Relaxed structures from a DFT study of Mg on Ru's site at the prismatic ⟨a⟩ edge dislocation in Ru (P63/mmc)

They can include metastable forms and reference structures, such as a clean host or a free molecule. Learned potentials proposed many of the starting structures, and made any amorphous part.

The defect in the dipole's cell (MgRu647), relaxed in PBEsol with the first 420 atoms held:
648
Lattice="36.5623 0 0 1.2785 27.9945 0 0 0 8.4954" pbc="T T T"
Ru 24.765 1.202 0.001
Ru 27.54 1.221 0.001
Ru 21.99 1.262 0.001
Ru 30.333 1.317 0.001
Ru 19.19 1.385 0.001
Ru 33.139 1.44 0.001
Ru 16.396 1.511 0.001
Ru 13.59 1.647 0.001
Ru 35.95 1.571 0.001
Ru 2.203 1.706 0.001
Ru 5.069 1.844 0.001
Ru 10.767 1.772 0.001
Ru 7.897 1.909 0.001
Ru 26.142 3.534 0.001
Ru 20.654 3.629 0.001
Ru 23.401 3.554 0.001
Ru 28.887 3.576 0.001
Ru 17.89 3.741 0.001
Ru 31.65 3.666 0.001
Ru 34.426 3.784 0.001
Ru 0.657 3.914 0.001
Ru 15.121 3.865 0.001
Ru 12.313 3.998 0.001
Ru 3.474 4.056 0.001
Ru 9.509 4.143 0.001
Ru 6.395 4.243 0.001
Ru 22.066 5.915 0.001
Ru 24.777 5.869 0.001
Ru 27.488 5.876 0.001
Ru 30.207 5.932 0.001
Ru 19.352 6 0.001
Ru 32.933 6.026 0.001
Ru 16.627 6.112 0.001
Ru 35.669 6.143 0.001
Ru 13.882 6.231 0.001
Ru 1.887 6.271 0.001
Ru 4.671 6.44 0
Ru 8.126 6.424 0.002
Ru 11.076 6.373 0.001
Ru 20.774 8.295 0.001
Ru 18.115 8.397 0.001
Ru 34.137 8.417 0.001
Ru 15.479 8.521 0.001
Ru 36.764 8.554 0.001
Ru 2.775 8.739 0.001
Ru 12.884 8.674 0.001
Ru 5.314 8.927 0
Ru 10.343 8.872 0.001
Ru 7.816 8.973 0
Ru 16.89 10.828 0.001
Ru 1.378 11.002 0.001
Ru 14.286 10.968 0.001
Ru 11.699 11.111 0
Ru 3.963 11.15 0
Ru 9.12 11.232 0
Ru 6.54 11.268 0
Ru 15.657 13.281 0.001
Ru 2.6 13.446 0.001
Ru 13.059 13.422 0.001
Ru 10.453 13.534 0
Ru 5.211 13.555 0
Ru 7.834 13.588 0
Ru 14.404 15.726 0.001
Ru 3.868 15.844 0.001
Ru 11.784 15.834 0.001
Ru 6.508 15.903 0
Ru 9.151 15.898 0
Ru 15.769 18.034 0.001
Ru 2.503 18.141 0.001
Ru 13.133 18.141 0.001
Ru 5.159 18.216 0.001
Ru 7.822 18.243 0
Ru 10.483 18.217 0.001
Ru 17.189 20.329 0.001
Ru 1.092 20.422 0.001
Ru 14.523 20.439 0.001
Ru 3.776 20.514 0.001
Ru 11.845 20.524 0.001
Ru 6.469 20.566 0.001
Ru 9.158 20.57 0.001
Ru 15.982 22.708 0.001
Ru 2.343 22.786 0.001
Ru 13.249 22.813 0.001
Ru 5.077 22.868 0.001
Ru 7.804 22.904 0.001
Ru 10.526 22.884 0.001
Ru 20.261 24.809 0.001
Ru 17.467 24.945 0.001
Ru 34.643 24.894 0.001
Ru 37.432 25.022 0.001
Ru 3.651 25.136 0.001
Ru 14.694 25.067 0.001
Ru 6.417 25.216 0.001
Ru 9.171 25.229 0.001
Ru 11.925 25.176 0.001
Ru 21.782 27.03 0.001
Ru 30.282 26.962 0.001
Ru 33.114 27.098 0.001
Ru 18.981 27.157 0.001
Ru 35.924 27.229 0.001
Ru 16.175 27.292 0.001
Ru 2.173 27.36 0.001
Ru 13.38 27.418 0.001
Ru 4.981 27.483 0.001
Ru 10.567 27.534 0.001
Ru 7.786 27.562 0.001
Ru 26.152 0.435 2.125
Ru 23.372 0.461 2.125
Ru 28.958 0.516 2.125
Ru 20.559 0.578 2.125
Ru 31.766 0.639 2.125
Ru 17.763 0.703 2.125
Ru 14.957 0.839 2.125
Ru 34.579 0.771 2.125
Ru 0.827 0.902 2.125
Ru 3.659 1.037 2.125
Ru 12.157 0.965 2.125
Ru 6.496 1.134 2.125
Ru 9.307 1.102 2.125
Ru 22.014 2.82 2.125
Ru 24.768 2.768 2.125
Ru 27.522 2.782 2.125
Ru 19.245 2.928 2.125
Ru 30.288 2.863 2.125
Ru 16.472 3.05 2.125
Ru 33.07 2.978 2.125
Ru 35.86 3.106 2.125
Ru 2.108 3.243 2.125
Ru 13.678 3.187 2.125
Ru 10.872 3.315 2.124
Ru 4.968 3.399 2.125
Ru 7.934 3.515 2.124
Ru 23.413 5.112 2.125
Ru 26.134 5.093 2.125
Ru 28.861 5.13 2.125
Ru 20.689 5.183 2.125
Ru 31.595 5.213 2.125
Ru 17.957 5.288 2.125
Ru 34.339 5.323 2.125
Ru 0.541 5.446 2.125
Ru 15.217 5.404 2.125
Ru 12.43 5.527 2.125
Ru 3.346 5.568 2.125
Ru 6.318 5.638 2.125
Ru 9.603 5.611 2.124
Ru 19.414 7.556 2.125
Ru 16.748 7.666 2.125
Ru 35.508 7.695 2.125
Ru 1.57 7.84 2.125
Ru 14.112 7.795 2.125
Ru 4.108 8.04 2.125
Ru 6.596 8.019 2.122
Ru 11.534 7.96 2.124
Ru 9.025 8.075 2.125
Ru 18.169 9.961 2.125
Ru 15.552 10.085 2.125
Ru 36.681 10.11 2.125
Ru 12.957 10.219 2.124
Ru 2.706 10.267 2.124
Ru 5.28 10.43 2.124
Ru 10.38 10.374 2.124
Ru 7.823 10.495 2.124
Ru 16.926 12.399 2.125
Ru 14.328 12.541 2.125
Ru 1.331 12.571 2.125
Ru 3.927 12.704 2.124
Ru 11.735 12.678 2.124
Ru 6.529 12.803 2.124
Ru 9.135 12.777 2.124
Ru 15.679 14.852 2.125
Ru 2.579 14.997 2.124
Ru 13.073 14.981 2.124
Ru 5.198 15.096 2.124
Ru 7.83 15.126 2.124
Ru 10.457 15.081 2.124
Ru 14.427 17.294 2.125
Ru 3.847 17.399 2.124
Ru 11.796 17.395 2.124
Ru 6.497 17.454 2.124
Ru 9.149 17.451 2.124
Ru 15.822 19.598 2.125
Ru 2.46 19.695 2.125
Ru 13.163 19.7 2.124
Ru 5.136 19.769 2.124
Ru 7.815 19.795 2.124
Ru 10.493 19.772 2.124
Ru 17.312 21.883 2.125
Ru 1.005 21.973 2.125
Ru 14.585 21.995 2.125
Ru 3.73 22.066 2.125
Ru 6.45 22.121 2.124
Ru 9.16 22.127 2.124
Ru 11.872 22.081 2.124
Ru 18.818 24.131 2.125
Ru 36.076 24.216 2.125
Ru 2.289 24.333 2.125
Ru 16.049 24.255 2.125
Ru 5.052 24.422 2.124
Ru 10.537 24.442 2.125
Ru 13.284 24.367 2.125
Ru 7.796 24.463 2.124
Ru 20.35 26.348 2.125
Ru 34.553 26.429 2.125
Ru 17.544 26.485 2.125
Ru 14.748 26.611 2.125
Ru 37.363 26.559 2.125
Ru 3.606 26.682 2.125
Ru 11.949 26.733 2.125
Ru 6.4 26.777 2.125
Ru 9.174 26.795 2.124
Ru 24.765 1.202 4.249
Ru 27.54 1.221 4.249
Ru 21.99 1.262 4.249
Ru 30.333 1.317 4.249
Ru 19.19 1.385 4.249
Ru 33.139 1.44 4.249
Ru 16.396 1.511 4.249
Ru 13.59 1.647 4.249
Ru 35.95 1.571 4.249
Ru 2.203 1.706 4.249
Ru 5.069 1.844 4.248
Ru 10.767 1.772 4.249
Ru 7.897 1.909 4.248
Ru 26.142 3.534 4.249
Ru 20.654 3.629 4.249
Ru 23.401 3.554 4.249
Ru 28.887 3.576 4.249
Ru 17.89 3.741 4.249
Ru 31.65 3.666 4.249
Ru 34.426 3.784 4.249
Ru 0.657 3.914 4.249
Ru 15.121 3.864 4.249
Ru 12.313 3.998 4.249
Ru 3.474 4.056 4.248
Ru 9.509 4.143 4.249
Ru 6.395 4.243 4.249
Ru 22.066 5.915 4.249
Ru 24.777 5.869 4.249
Ru 27.488 5.876 4.249
Ru 30.207 5.932 4.249
Ru 19.352 6 4.249
Ru 32.933 6.026 4.249
Ru 16.627 6.112 4.249
Ru 35.669 6.143 4.249
Ru 13.882 6.231 4.248
Ru 1.887 6.271 4.248
Ru 4.671 6.439 4.248
Ru 8.126 6.424 4.25
Ru 11.076 6.373 4.249
Ru 20.774 8.295 4.249
Ru 18.115 8.397 4.249
Ru 34.137 8.417 4.249
Ru 15.479 8.521 4.249
Ru 36.764 8.554 4.249
Ru 2.775 8.739 4.248
Ru 12.884 8.674 4.248
Ru 5.314 8.927 4.248
Ru 10.343 8.872 4.249
Ru 7.816 8.973 4.247
Ru 16.89 10.828 4.249
Ru 1.378 11.002 4.248
Ru 14.286 10.968 4.249
Ru 11.699 11.111 4.248
Ru 3.963 11.15 4.248
Ru 9.12 11.232 4.248
Ru 6.54 11.268 4.248
Ru 15.657 13.281 4.249
Ru 2.6 13.446 4.248
Ru 13.059 13.422 4.248
Ru 10.453 13.534 4.248
Ru 5.211 13.555 4.248
Ru 7.834 13.588 4.248
Ru 14.404 15.726 4.248
Ru 3.868 15.844 4.248
Ru 11.784 15.834 4.248
Ru 6.508 15.903 4.248
Ru 9.151 15.898 4.248
Ru 15.769 18.034 4.249
Ru 2.503 18.141 4.248
Ru 13.133 18.141 4.248
Ru 5.159 18.216 4.248
Ru 7.822 18.243 4.248
Ru 10.483 18.217 4.248
Ru 17.189 20.329 4.249
Ru 1.092 20.422 4.249
Ru 14.523 20.439 4.248
Ru 3.776 20.514 4.248
Ru 11.845 20.524 4.248
Ru 6.469 20.566 4.248
Ru 9.158 20.57 4.248
Ru 15.982 22.708 4.249
Ru 2.343 22.786 4.249
Ru 13.249 22.813 4.248
Ru 5.077 22.868 4.248
Ru 7.804 22.904 4.248
Ru 10.526 22.884 4.248
Ru 20.261 24.809 4.249
Ru 17.467 24.945 4.249
Ru 34.643 24.894 4.249
Ru 37.432 25.022 4.249
Ru 3.651 25.136 4.249
Ru 14.694 25.067 4.249
Ru 6.417 25.216 4.248
Ru 9.171 25.229 4.248
Ru 11.925 25.176 4.248
Ru 21.782 27.03 4.249
Ru 30.282 26.962 4.249
Ru 33.114 27.098 4.249
Ru 18.981 27.157 4.249
Ru 35.924 27.229 4.249
Ru 16.175 27.292 4.249
Ru 2.173 27.36 4.249
Ru 13.38 27.418 4.249
Ru 4.981 27.483 4.249
Ru 10.567 27.534 4.248
Ru 7.786 27.562 4.248
Ru 26.152 0.435 6.373
Ru 23.372 0.461 6.373
Ru 28.958 0.516 6.373
Ru 20.559 0.578 6.373
Ru 31.766 0.639 6.373
Ru 17.763 0.703 6.373
Ru 14.957 0.839 6.372
Ru 34.579 0.771 6.373
Ru 0.827 0.902 6.372
Ru 3.659 1.037 6.372
Ru 12.157 0.965 6.373
Ru 6.496 1.134 6.372
Ru 9.307 1.102 6.372
Ru 22.014 2.82 6.373
Ru 24.768 2.768 6.373
Ru 27.522 2.782 6.373
Ru 19.245 2.928 6.373
Ru 30.288 2.863 6.373
Ru 16.472 3.05 6.373
Ru 33.07 2.978 6.373
Ru 35.86 3.106 6.372
Ru 2.108 3.243 6.372
Ru 13.678 3.187 6.373
Ru 10.872 3.315 6.372
Ru 4.968 3.399 6.372
Ru 7.934 3.515 6.372
Ru 23.413 5.112 6.373
Ru 26.134 5.093 6.373
Ru 28.861 5.13 6.373
Ru 20.689 5.183 6.373
Ru 31.595 5.213 6.373
Ru 17.957 5.288 6.373
Ru 34.339 5.323 6.372
Ru 0.541 5.446 6.372
Ru 15.217 5.404 6.373
Ru 12.43 5.527 6.373
Ru 3.346 5.568 6.373
Ru 6.318 5.638 6.373
Ru 9.602 5.611 6.372
Ru 19.414 7.556 6.373
Ru 16.748 7.666 6.373
Ru 35.508 7.695 6.373
Ru 1.57 7.84 6.373
Ru 14.112 7.795 6.372
Ru 4.108 8.04 6.372
Ru 6.596 8.019 6.37
Ru 11.534 7.96 6.372
Ru 9.025 8.075 6.372
Ru 18.169 9.961 6.373
Ru 15.552 10.085 6.372
Ru 36.681 10.11 6.372
Ru 12.957 10.219 6.372
Ru 2.706 10.267 6.372
Ru 5.28 10.43 6.371
Ru 10.38 10.374 6.372
Ru 7.823 10.495 6.371
Ru 16.926 12.399 6.372
Ru 14.328 12.541 6.372
Ru 1.331 12.571 6.372
Ru 3.927 12.704 6.372
Ru 11.735 12.678 6.372
Ru 6.529 12.803 6.371
Ru 9.135 12.777 6.371
Ru 15.679 14.852 6.372
Ru 2.579 14.997 6.372
Ru 13.073 14.981 6.372
Ru 5.198 15.096 6.371
Ru 7.83 15.126 6.372
Ru 10.457 15.081 6.371
Ru 14.427 17.294 6.372
Ru 3.847 17.399 6.372
Ru 11.796 17.395 6.372
Ru 6.497 17.454 6.372
Ru 9.149 17.451 6.372
Ru 15.822 19.598 6.372
Ru 2.46 19.695 6.372
Ru 13.163 19.7 6.372
Ru 5.136 19.769 6.372
Ru 7.815 19.795 6.372
Ru 10.493 19.772 6.372
Ru 17.312 21.883 6.372
Ru 1.005 21.973 6.372
Ru 14.585 21.995 6.372
Ru 3.73 22.066 6.372
Ru 6.45 22.121 6.372
Ru 9.16 22.127 6.372
Ru 11.872 22.081 6.372
Ru 18.818 24.131 6.372
Ru 36.076 24.216 6.373
Ru 2.289 24.333 6.372
Ru 16.049 24.255 6.372
Ru 5.052 24.422 6.372
Ru 10.537 24.442 6.372
Ru 13.284 24.367 6.372
Ru 7.796 24.463 6.372
Ru 20.35 26.348 6.372
Ru 34.553 26.429 6.373
Ru 17.544 26.485 6.372
Ru 14.748 26.611 6.372
Ru 37.363 26.559 6.372
Ru 3.606 26.682 6.372
Ru 11.949 26.733 6.372
Ru 6.4 26.777 6.372
Ru 9.174 26.795 6.372
Ru 23.444 8.224 0.002
Ru 26.122 8.198 0.001
Ru 28.802 8.226 0.001
Ru 31.478 8.303 0.002
Ru 24.786 10.541 0.002
Ru 27.44 10.537 0.002
Ru 22.143 10.601 0.001
Ru 30.091 10.595 0.003
Ru 19.509 10.703 0.002
Ru 32.725 10.705 0.001
Ru 35.343 10.842 0.001
Ru 23.479 12.916 0.001
Ru 26.105 12.862 -0.001
Ru 28.74 12.893 -0.001
Ru 20.865 13.017 0.002
Ru 31.356 13.003 0.001
Ru 18.257 13.144 0.001
Ru 33.963 13.141 0.002
Ru 36.562 13.297 0.001
Ru 24.813 15.225 0.003
Ru 22.205 15.319 0
Ru 29.997 15.299 0.005
Ru 32.602 15.428 0
Ru 19.612 15.456 0.001
Ru 17.012 15.596 0.002
Ru 35.198 15.591 0.001
Ru 1.245 15.731 0.001
Ru 23.561 17.627 0.005
Ru 31.232 17.734 0.004
Ru 20.984 17.776 0.002
Ru 18.388 17.91 0.002
Ru 33.817 17.889 0.002
Ru 36.429 18.024 0.002
Ru 24.919 19.925 0.029
Ru 22.408 20.039 -0.001
Ru 29.833 19.964 0.015
Ru 19.827 20.2 0.002
Ru 32.369 20.161 0
Ru 34.993 20.304 0.001
Ru 24.323 22.387 0.003
Ru 27.616 22.358 0.013
Ru 30.595 22.433 0.002
Ru 21.505 22.47 0
Ru 18.72 22.591 0.001
Ru 33.4 22.554 0.001
Ru 36.162 22.677 0.001
Ru 26.001 24.481 0
Ru 28.97 24.597 0.002
Ru 23.064 24.684 0
Ru 31.831 24.757 0.001
Ru 24.632 26.894 0.001
Ru 27.442 26.862 0.001
Ru 24.78 7.427 2.125
Ru 27.47 7.43 2.125
Ru 22.091 7.471 2.125
Ru 30.161 7.484 2.125
Ru 32.847 7.575 2.125
Ru 26.114 9.748 2.125
Ru 23.452 9.778 2.125
Ru 28.779 9.775 2.125
Ru 20.804 9.856 2.125
Ru 31.434 9.857 2.125
Ru 34.069 9.975 2.125
Ru 24.792 12.102 2.125
Ru 27.43 12.088 2.125
Ru 22.153 12.161 2.125
Ru 30.062 12.158 2.125
Ru 19.535 12.271 2.125
Ru 32.69 12.265 2.125
Ru 35.297 12.41 2.125
Ru 26.086 14.373 2.126
Ru 28.738 14.409 2.126
Ru 23.488 14.47 2.125
Ru 20.878 14.576 2.125
Ru 31.331 14.561 2.125
Ru 18.282 14.716 2.125
Ru 33.936 14.703 2.125
Ru 36.532 14.86 2.125
Mg 27.407 16.677 2.126
Ru 24.82 16.766 2.125
Ru 22.258 16.886 2.125
Ru 29.98 16.855 2.126
Ru 19.657 17.029 2.125
Ru 32.544 16.998 2.125
Ru 17.048 17.167 2.125
Ru 35.153 17.157 2.125
Ru 1.212 17.294 2.125
Ru 23.606 19.124 2.125
Ru 26.172 19.061 2.126
Ru 28.587 19.111 2.125
Ru 21.064 19.327 2.125
Ru 31.16 19.258 2.125
Ru 33.731 19.449 2.125
Ru 18.462 19.473 2.125
Ru 36.361 19.582 2.125
Ru 22.854 21.625 2.125
Ru 25.781 21.583 2.122
Ru 29.283 21.564 2.126
Ru 32.058 21.73 2.125
Ru 20.053 21.765 2.125
Ru 34.833 21.856 2.125
Ru 27.538 23.759 2.125
Ru 24.42 23.867 2.124
Ru 30.467 23.95 2.125
Ru 21.626 23.998 2.125
Ru 33.282 24.086 2.125
Ru 26.042 26.087 2.125
Ru 23.169 26.226 2.125
Ru 28.869 26.154 2.125
Ru 31.739 26.295 2.125
Ru 23.444 8.224 4.249
Ru 26.122 8.198 4.25
Ru 28.802 8.226 4.25
Ru 31.478 8.303 4.249
Ru 24.785 10.541 4.248
Ru 27.44 10.537 4.249
Ru 22.143 10.602 4.249
Ru 30.091 10.595 4.248
Ru 19.509 10.703 4.249
Ru 32.725 10.705 4.249
Ru 35.343 10.842 4.248
Ru 23.479 12.916 4.25
Ru 20.865 13.017 4.249
Ru 31.356 13.003 4.25
Ru 18.257 13.144 4.249
Ru 33.963 13.141 4.248
Ru 36.562 13.297 4.248
Ru 24.813 15.225 4.248
Ru 29.998 15.299 4.245
Ru 19.612 15.456 4.249
Ru 17.012 15.596 4.248
Ru 35.198 15.591 4.249
Ru 1.245 15.731 4.248
Ru 23.562 17.626 4.246
Ru 31.232 17.734 4.247
Ru 20.984 17.777 4.248
Ru 18.388 17.91 4.248
Ru 33.816 17.889 4.248
Ru 36.429 18.024 4.248
Ru 24.919 19.925 4.222
Ru 29.832 19.964 4.235
Ru 19.827 20.2 4.248
Ru 32.369 20.161 4.25
Ru 34.993 20.304 4.248
Ru 24.325 22.387 4.247
Ru 27.616 22.358 4.236
Ru 30.595 22.433 4.248
Ru 21.506 22.47 4.249
Ru 18.721 22.591 4.249
Ru 33.4 22.554 4.25
Ru 36.162 22.677 4.249
Ru 28.97 24.597 4.248
Ru 31.832 24.756 4.249
Ru 24.632 26.894 4.249
Ru 27.442 26.863 4.249
Ru 26.105 12.862 4.252
Ru 28.74 12.893 4.252
Ru 27.404 15.174 4.299
Ru 22.205 15.319 4.251
Ru 32.602 15.428 4.25
Ru 26.124 17.512 4.286
Ru 28.653 17.584 4.288
Ru 22.408 20.039 4.251
Ru 27.348 19.98 4.332
Ru 26.001 24.481 4.251
Ru 23.064 24.684 4.25
Ru 24.778 7.425 6.373
Ru 27.47 7.43 6.373
Ru 22.092 7.471 6.373
Ru 30.162 7.483 6.373
Ru 32.847 7.575 6.373
Ru 23.452 9.777 6.373
Ru 26.114 9.751 6.373
Ru 28.779 9.778 6.373
Ru 20.803 9.855 6.373
Ru 31.435 9.855 6.373
Ru 34.07 9.974 6.373
Ru 24.783 12.093 6.373
Ru 27.43 12.086 6.373
Ru 30.072 12.148 6.373
Ru 22.152 12.162 6.373
Ru 19.533 12.27 6.373
Ru 32.692 12.267 6.373
Ru 35.299 12.408 6.373
Ru 26.092 14.396 6.373
Ru 28.739 14.43 6.373
Ru 23.486 14.462 6.373
Ru 20.878 14.574 6.373
Ru 31.334 14.552 6.373
Ru 18.28 14.715 6.373
Ru 33.937 14.701 6.373
Ru 36.534 14.859 6.373
Ru 27.4 16.726 6.373
Ru 24.81 16.759 6.373
Ru 29.985 16.841 6.373
Ru 22.24 16.886 6.373
Ru 19.652 17.029 6.373
Ru 32.561 16.996 6.373
Ru 17.048 17.167 6.373
Ru 35.157 17.157 6.373
Ru 1.212 17.294 6.372
Ru 26.108 19.022 6.373
Ru 23.597 19.127 6.373
Ru 28.641 19.066 6.374
Ru 21.056 19.321 6.373
Ru 31.169 19.257 6.373
Ru 33.738 19.444 6.373
Ru 18.46 19.474 6.373
Ru 36.363 19.581 6.373
Ru 22.861 21.624 6.372
Ru 25.798 21.568 6.373
Ru 29.265 21.555 6.374
Ru 32.051 21.727 6.373
Ru 20.054 21.764 6.373
Ru 34.832 21.856 6.373
Ru 27.542 23.745 6.372
Ru 24.425 23.854 6.372
Ru 30.464 23.942 6.373
Ru 21.625 23.998 6.372
Ru 33.283 24.086 6.373
Ru 26.042 26.086 6.373
Ru 23.171 26.225 6.373
Ru 28.87 26.152 6.373
Ru 31.737 26.293 6.373
Ru 27.404 15.175 8.447
Ru 27.348 19.981 8.417
Ru 26.124 17.511 8.462
Ru 28.652 17.585 8.458
